Relaxed crystal structures

Sr3Sn4 (Cmcm), relaxed in r2SCAN:
{"group": "Cmcm", "cell": {"a": 4.941, "b": 12.005, "c": 15.71}, "sites": [["Sr", "4c", 0, 0.0125, 0.25], ["Sr", "8f", 0, 0.2966, 0.0982], ["Sn", "4a", 0, 0, 0], ["Sn", "4c", 0, 0.7311, 0.25], ["Sn", "8f", 0, 0.4158, 0.6022]]}

Sr3Rh2 (Cmmm), relaxed in r2SCAN:
{"group": "Cmmm", "cell": {"a": 4.528, "b": 15.235, "c": 4.704}, "sites": [["Sr", "2a", 0, 0, 0], ["Sr", "4j", 0, 0.3442, 0.5], ["Rh", "4i", 0, 0.2191, 0]]}

Sr3Rh2 (R-3), relaxed in r2SCAN:
{"group": "R-3", "cell": {"a": 9.423, "c": 17.228}, "sites": [["Sr", "3a", 0, 0, 0], ["Sr", "6c", 0, 0, 0.2049], ["Sr", "18f", 0.0827, 0.395, 0.0742], ["Rh", "18f", 0.3169, 0.2428, 0.1051]]}

Sr2In3 (Fdd2), relaxed in r2SCAN:
{"group": "Fdd2", "cell": {"a": 11.327, "b": 16.853, "c": 6.705}, "sites": [["Sr", "16b", 0.0783, 0.1973, 0], ["In", "8a", 0, 0, 0.1928], ["In", "16b", 0.0724, 0.1216, 0.5122]]}

Sr5Ga3 (I4/mcm), relaxed in r2SCAN:
{"group": "I4/mcm", "cell": {"a": 8.34, "c": 16.287}, "sites": [["Sr", "4c", 0, 0, 0], ["Sr", "16l", 0.1795, 0.6795, 0.1441], ["Ga", "4a", 0, 0, 0.25], ["Ga", "8h", 0.3967, 0.8967, 0]]}

Sr3Ir (Cmcm), relaxed in r2SCAN:
{"group": "Cmcm", "cell": {"a": 4.283, "b": 13.891, "c": 9.857}, "sites": [["Sr", "4c", 0, 0.0897, 0.25], ["Sr", "8f", 0, 0.3449, 0.0718], ["Ir", "4c", 0, 0.7408, 0.25]]}

Sr3Ir (Pnma), relaxed in r2SCAN:
{"group": "Pnma", "cell": {"a": 8.086, "b": 10.096, "c": 6.978}, "sites": [["Sr", "4c", 0.0503, 0.25, 0.8473], ["Sr", "8d", 0.1636, 0.0715, 0.3313], ["Ir", "4c", 0.8773, 0.25, 0.4596]]}

Sr3Au (Cmcm), relaxed in r2SCAN:
{"group": "Cmcm", "cell": {"a": 4.341, "b": 14.361, "c": 10.652}, "sites": [["Sr", "4c", 0, 0.0863, 0.25], ["Sr", "8f", 0, 0.3543, 0.0704], ["Au", "4c", 0, 0.748, 0.25]]}
